Relaxed structures: Pbcn Mo2C(010) on C2/m ZnV2O6(001)

2 cells of Mo2C(010) on 3 of ZnV2O6(001), with [101] along [1-30]; the film is strained by +0.7% and −2.5% in the plane and +1.2% along its normal. The learned potential PET-MAD placed the film on the substrate, for up to three pairs of terminations. DFT then relaxed up to 6 Å on each side of the interface, with the rest of the substrate held and the rest of the film rigid, and the same atoms of each slab alone.

The interface (16 C, 32 Mo, 72 O, 24 V and 12 Zn atoms), relaxed in r2SCAN+rVV10:
156
Lattice="-5.2432 -4.6048 0 5.2432 -4.6048 0 0 0 50.4" pbc="T T F"
O -1.747 -5.767 7.15
O 1.748 -5.767 7.15
O 0.001 -1.162 7.15
V -3.491 -5.542 7.786
V 0.004 -5.542 7.786
V 3.5 -5.542 7.786
O -3.492 -3.983 8.277
O 0.004 -3.983 8.277
O 3.499 -3.983 8.277
O 0.005 -6.465 9.176
O -1.743 -1.86 9.176
O 1.752 -1.86 9.176
Zn -1.748 -7.542 9.92
Zn 1.747 -7.542 9.92
Zn -0.001 -2.937 9.92
O 0.002 -8.747 10.596
O -1.746 -4.143 10.596
O 1.75 -4.143 10.596
O -1.746 -6.601 11.629
O 1.749 -6.601 11.629
O 0.002 -1.996 11.629
V -1.745 -4.961 12.034
V 1.75 -4.961 12.034
V 0.002 -0.356 12.034
O -3.496 -4.724 12.562
O 0 -4.724 12.562
O 3.496 -4.724 12.562
O 0 -7.915 13.322
O -1.748 -3.311 13.322
O 1.748 -3.311 13.322
V -1.748 -7.66 13.837
V 1.748 -7.66 13.837
V 0 -3.055 13.837
O -1.748 -6.014 14.229
O 1.748 -6.014 14.229
O 0 -1.409 14.229
O -3.496 -3.878 15.292
O 0 -3.878 15.292
O 3.496 -3.878 15.292
Zn -1.748 -5.056 15.939
Zn 1.748 -5.056 15.939
Zn 0 -0.451 15.939
O 0 -6.233 16.586
O -1.748 -1.628 16.586
O 1.748 -1.628 16.586
O 0 -8.702 17.649
O -1.748 -4.098 17.649
O 1.748 -4.098 17.649
V 0 -7.056 18.042
V -1.748 -2.451 18.042
V 1.748 -2.451 18.042
O -1.748 -6.801 18.556
O 1.748 -6.801 18.556
O 0 -2.196 18.556
O -3.496 -5.387 19.317
O 0 -5.387 19.317
O 3.496 -5.387 19.317
V -1.748 -5.132 19.831
V 1.748 -5.132 19.831
V 0 -0.527 19.831
O 0 -8.091 20.223
O -1.748 -3.486 20.223
O 1.748 -3.486 20.223
O -1.748 -5.955 21.286
O 1.748 -5.955 21.286
O 0 -1.35 21.286
Zn 0 -7.133 21.933
Zn -1.748 -2.528 21.933
Zn 1.748 -2.528 21.933
O -3.495 -3.705 22.581
O 0 -3.705 22.581
O 3.496 -3.705 22.581
O 0 -6.174 23.644
O -1.748 -1.57 23.644
O 1.748 -1.57 23.644
V -3.496 -4.528 24.036
V 0 -4.528 24.036
V 3.496 -4.528 24.036
O 0 -8.878 24.55
O -1.748 -4.273 24.55
O 1.748 -4.273 24.55
O 0.018 -2.818 25.243
O -1.772 -7.48 25.312
O 1.757 -7.548 25.436
V -0.012 -7.241 25.842
V 1.736 -2.634 25.831
V -1.701 -2.623 25.88
O 0.007 -5.602 26.167
O -3.501 -5.605 26.291
O 3.484 -5.585 26.297
O -0.147 -8.018 27.312
O 1.616 -3.456 27.275
O -1.438 -3.372 27.309
Zn -4.046 -4.809 27.91
Zn 0.062 -4.625 27.899
Zn 3.332 -4.741 28.06
O 1.575 -5.702 28.734
O -1.254 -5.685 28.86
O -0.196 -0.94 29.085
O -3.227 -3.765 29.257
O 3.127 -3.578 29.589
V 1.699 -6.911 29.928
V -1.638 -6.699 30.102
O -1.996 -1.864 30.708
V -0.102 -1.452 30.746
O 0.097 -7.117 30.787
O -3.235 -5.992 30.757
O 0.291 -3.187 30.77
C 4.403 -4.818 32.363
C -0.977 -4.934 32.533
Mo 0.636 -8.102 32.602
Mo 2.796 -6.098 32.613
Mo -2.646 -5.919 32.592
Mo 0.538 -3.639 32.583
C 1.703 -4.838 33.838
C -3.583 -4.765 33.95
Mo 3.393 -3.621 33.911
Mo -0.019 -6.019 34.02
Mo -1.837 -3.607 34.014
Mo -0.064 -1.391 33.998
C -0.979 -7.143 35.511
Mo -2.728 -5.945 35.542
Mo 0.83 -3.707 35.537
C -0.927 -2.503 35.55
Mo 0.794 -8.3 35.567
Mo 2.545 -5.917 35.566
C 1.674 -7.114 37.017
Mo -0.078 -5.951 37.02
Mo -1.823 -3.676 37.042
Mo 3.419 -3.675 37.035
C 1.677 -2.53 37.023
Mo -0.051 -1.351 37.042
Mo 0.784 -8.249 38.583
Mo -2.675 -5.995 38.578
Mo 2.568 -5.995 38.578
C -0.946 -4.821 38.575
C 4.298 -4.821 38.575
Mo 0.784 -3.644 38.583
Mo -0.077 -6.001 40.065
C -3.569 -4.821 40.057
C 1.674 -4.821 40.057
Mo -1.817 -3.641 40.06
Mo 3.426 -3.641 40.06
Mo -0.077 -1.396 40.065
Mo 0.772 -8.354 41.649
Mo -2.67 -5.893 41.646
Mo 2.573 -5.893 41.646
Mo 0.772 -3.749 41.649
C -0.948 -7.123 41.676
C -0.948 -2.518 41.676
Mo 0.118 -5.902 42.893
Mo -2.009 -3.742 42.888
Mo 3.234 -3.742 42.888
Mo 0.117 -1.297 42.893
C 1.676 -7.127 43.228
C 1.676 -2.522 43.228

The strained slab of Pbcn Mo2C(010) alone (16 C and 32 Mo atoms), relaxed in r2SCAN+rVV10:
48
Lattice="-5.2432 -4.6048 0 5.2432 -4.6048 0 0 0 24" pbc="T T F"
C -0.864 -4.814 6.618
C 4.38 -4.814 6.618
Mo 0.696 -8.176 6.92
Mo -2.423 -6.056 6.921
Mo 2.82 -6.056 6.921
Mo 0.696 -3.571 6.92
Mo 0.051 -6.047 8.137
C -3.485 -4.813 8.109
C 1.758 -4.813 8.109
Mo -1.778 -3.58 8.137
Mo 3.465 -3.58 8.137
Mo 0.051 -1.442 8.137
Mo 0.906 -8.313 9.74
C -0.863 -7.116 9.712
Mo -2.633 -5.919 9.739
Mo 2.61 -5.919 9.739
Mo 0.906 -3.708 9.74
C -0.863 -2.511 9.712
C 1.758 -7.116 11.206
Mo 0.016 -5.963 11.238
Mo -1.743 -3.663 11.238
Mo 3.5 -3.663 11.238
C 1.758 -2.512 11.206
Mo 0.016 -1.358 11.238
Mo 0.866 -8.242 12.78
Mo -2.593 -5.988 12.776
Mo 2.65 -5.988 12.776
C -0.863 -4.814 12.772
C 4.38 -4.814 12.772
Mo 0.866 -3.637 12.78
Mo 0.006 -5.994 14.262
C -3.486 -4.814 14.255
C 1.757 -4.814 14.255
Mo -1.735 -3.634 14.258
Mo 3.509 -3.634 14.258
Mo 0.006 -1.389 14.262
Mo 0.854 -8.347 15.846
Mo -2.588 -5.885 15.843
Mo 2.656 -5.885 15.843
Mo 0.854 -3.742 15.846
C -0.865 -7.116 15.874
C -0.865 -2.511 15.874
Mo 0.2 -5.895 17.091
Mo -1.927 -3.735 17.085
Mo 3.316 -3.735 17.085
Mo 0.2 -1.29 17.091
C 1.758 -7.12 17.426
C 1.758 -2.515 17.426

The interface (16 C, 32 Mo, 72 O, 24 V and 12 Zn atoms), relaxed in r2SCAN+rVV10:
156
Lattice="-5.2432 -4.6048 0 5.2432 -4.6048 0 0 0 50.4" pbc="T T F"
O -1.747 -5.767 7.242
O 1.748 -5.767 7.242
O 0.001 -1.162 7.242
V -3.491 -5.542 7.878
V 0.004 -5.542 7.878
V 3.5 -5.542 7.878
O -3.492 -3.983 8.369
O 0.004 -3.983 8.369
O 3.499 -3.983 8.369
O 0.005 -6.465 9.268
O -1.743 -1.86 9.268
O 1.752 -1.86 9.268
Zn -1.748 -7.542 10.012
Zn 1.747 -7.542 10.012
Zn -0.001 -2.937 10.012
O 0.002 -8.747 10.688
O -1.746 -4.143 10.688
O 1.75 -4.143 10.688
O -1.746 -6.601 11.721
O 1.749 -6.601 11.721
O 0.002 -1.996 11.721
V -1.745 -4.961 12.126
V 1.75 -4.961 12.126
V 0.002 -0.356 12.126
O -3.496 -4.724 12.654
O 0 -4.724 12.654
O 3.496 -4.724 12.654
O 0 -7.915 13.414
O -1.748 -3.311 13.414
O 1.748 -3.311 13.414
V -1.748 -7.66 13.929
V 1.748 -7.66 13.929
V 0 -3.055 13.929
O -1.748 -6.014 14.321
O 1.748 -6.014 14.321
O 0 -1.409 14.321
O -3.496 -3.878 15.384
O 0 -3.878 15.384
O 3.496 -3.878 15.384
Zn -1.748 -5.056 16.031
Zn 1.748 -5.056 16.031
Zn 0 -0.451 16.031
O 0 -6.233 16.679
O -1.748 -1.628 16.679
O 1.748 -1.628 16.679
O 0 -8.702 17.742
O -1.748 -4.098 17.742
O 1.748 -4.098 17.742
V 0 -7.056 18.134
V -1.748 -2.451 18.134
V 1.748 -2.451 18.134
O -1.748 -6.801 18.648
O 1.748 -6.801 18.648
O 0 -2.196 18.648
O -3.496 -5.387 19.409
O 0 -5.387 19.409
O 3.496 -5.387 19.409
V -1.748 -5.132 19.923
V 1.748 -5.132 19.923
V 0 -0.527 19.923
O 0 -8.091 20.315
O -1.748 -3.486 20.315
O 1.748 -3.486 20.315
O -1.748 -5.955 21.378
O 1.748 -5.955 21.378
O 0 -1.35 21.378
Zn 0 -7.133 22.025
Zn -1.748 -2.528 22.025
Zn 1.748 -2.528 22.025
O -3.495 -3.705 22.673
O 0 -3.705 22.673
O 3.496 -3.705 22.673
O 0 -6.174 23.736
O -1.748 -1.57 23.736
O 1.748 -1.57 23.736
V -3.496 -4.528 24.128
V 0 -4.528 24.128
V 3.496 -4.528 24.128
O 0 -8.878 24.642
O -1.748 -4.273 24.642
O 1.748 -4.273 24.642
O 0.001 -2.857 25.358
O -1.735 -7.519 25.49
O 1.752 -7.479 25.452
V -1.72 -2.623 25.943
V 1.742 -2.63 25.913
V 0.025 -7.243 26.007
O -3.511 -5.593 26.281
O 3.502 -5.576 26.321
O -0.047 -5.623 26.415
O -1.596 -3.378 27.401
O 1.612 -3.415 27.375
O 0.115 -8.048 27.476
Zn -3.841 -4.822 28.05
Zn 3.234 -4.778 28.056
Zn -0.025 -4.532 28.115
O 1.608 -5.809 28.69
O -0.213 -1.159 28.856
O -2.282 -5.387 28.976
O 3.348 -3.496 29.491
O 0.1 -3.776 29.974
V -1.953 -6.604 30.146
V 1.426 -6.685 30.151
V -0.28 -2.133 30.227
O -0.255 -6.203 30.722
O -2.048 -2.078 30.715
O -3.96 -3.78 30.87
O 1.502 -1.882 30.955
Mo 0.544 -5.102 32.258
Mo -4.681 -5.088 32.361
C 4.085 -4.052 32.381
Mo -2.867 -3.04 32.443
C -1.166 -4.091 32.478
Mo 2.38 -3.002 32.461
C 1.457 -6.309 33.752
C 1.431 -1.738 33.844
Mo 3.224 -5.213 33.926
Mo -0.279 -7.496 33.953
Mo -2.047 -5.19 33.964
Mo -0.286 -2.915 33.965
Mo 0.608 -5.183 35.344
C -1.152 -6.348 35.449
Mo -2.911 -2.914 35.373
Mo 2.332 -2.921 35.39
C -1.156 -1.747 35.445
Mo 0.579 -0.557 35.356
Mo -0.268 -7.487 36.944
Mo -2.055 -5.199 36.925
Mo 3.191 -5.209 36.93
C 1.454 -4.054 36.949
C -3.786 -4.043 36.947
Mo -0.272 -2.896 36.933
Mo 0.567 -5.225 38.43
C -1.16 -4.052 38.437
C 4.083 -4.052 38.437
Mo -2.883 -2.873 38.431
Mo 2.36 -2.873 38.431
Mo 0.567 -0.62 38.43
Mo -0.262 -7.518 39.981
C 1.463 -6.354 39.968
Mo -2.057 -5.185 39.988
Mo 3.186 -5.185 39.988
Mo -0.262 -2.913 39.981
C 1.463 -1.749 39.968
C -1.157 -6.356 41.515
Mo 0.566 -5.172 41.471
Mo -2.884 -2.93 41.47
Mo 2.36 -2.93 41.47
C -1.157 -1.752 41.515
Mo 0.566 -0.567 41.471
Mo -0.257 -7.693 42.855
Mo -2.057 -5.015 42.852
Mo 3.186 -5.015 42.852
Mo -0.257 -3.088 42.855
C -3.781 -4.053 43.102
C 1.463 -4.053 43.102

The strained slab of Pbcn Mo2C(010) alone (16 C and 32 Mo atoms), relaxed in r2SCAN+rVV10:
48
Lattice="-5.2432 -4.6048 0 5.2432 -4.6048 0 0 0 24" pbc="T T F"
C -1.137 -4.042 6.616
C 4.106 -4.043 6.616
Mo -4.637 -4.977 6.805
Mo 0.606 -4.976 6.805
Mo -2.879 -3.106 6.806
Mo 2.364 -3.106 6.806
C 1.485 -6.344 8.13
C 1.485 -1.739 8.13
Mo -0.253 -7.503 8.244
Mo -2.02 -5.185 8.245
Mo 3.223 -5.185 8.245
Mo -0.253 -2.899 8.244
C -1.137 -6.344 9.734
Mo 0.614 -5.184 9.699
Mo -2.887 -2.9 9.699
Mo 2.356 -2.9 9.699
C -1.137 -1.739 9.734
Mo 0.614 -0.579 9.699
Mo -0.242 -7.48 11.256
Mo -2.032 -5.208 11.255
Mo 3.211 -5.208 11.255
C -3.758 -4.041 11.257
C 1.485 -4.041 11.257
Mo -0.242 -2.875 11.256
Mo 0.589 -5.217 12.743
Mo -2.861 -2.865 12.744
Mo 2.382 -2.865 12.744
Mo 0.589 -0.612 12.743
C -1.138 -4.044 12.75
C 4.106 -4.044 12.75
Mo -0.239 -7.51 14.294
C 1.486 -6.346 14.282
Mo -2.035 -5.177 14.301
Mo 3.209 -5.177 14.301
Mo -0.239 -2.905 14.294
C 1.486 -1.741 14.282
C -1.135 -6.348 15.828
Mo 0.588 -5.164 15.784
Mo -2.861 -2.922 15.783
Mo 2.382 -2.922 15.783
C -1.135 -1.743 15.828
Mo 0.589 -0.559 15.784
Mo -0.235 -7.685 17.168
Mo -2.035 -5.007 17.166
Mo 3.209 -5.007 17.166
Mo -0.235 -3.08 17.168
C -3.758 -4.045 17.415
C 1.485 -4.045 17.415
